Relaxed crystal structures

CaSeO4 (P21/c), relaxed in r2SCAN+rVV10:
{"group": "P2_1/n", "cell": {"a": 6.799, "b": 7.043, "c": 6.649, "beta": 104.01}, "sites": [["Ca", "4e", 0.2779, 0.1501, 0.0939], ["Se", "4e", 0.3044, 0.1626, 0.6166], ["O", "4e", 0.2549, -0.0001, 0.4336], ["O", "4e", 0.3923, 0.3463, 0.5113], ["O", "4e", 0.4807, 0.1034, 0.8236], ["O", "4e", 0.1121, 0.21, 0.7167]]}

CaSeO4 (I41/a), relaxed in r2SCAN:
{"group": "I4_1/a", "origin": 2, "cell": {"a": 5.055, "c": 11.629}, "sites": [["Ca", "4a", 0, 0.25, 0.125], ["Se", "4b", 0, 0.25, 0.625], ["O", "16f", 0.1318, 0.009, 0.7014]]}

Tb2O2Se (P-3m1), relaxed in r2SCAN+rVV10:
{"group": "P-3m1", "cell": {"a": 3.836, "c": 6.798}, "sites": [["Tb", "2d", "1/3", "2/3", 0.2903], ["O", "2d", "1/3", "2/3", 0.6257], ["Se", "1a", 0, 0, 0]]}
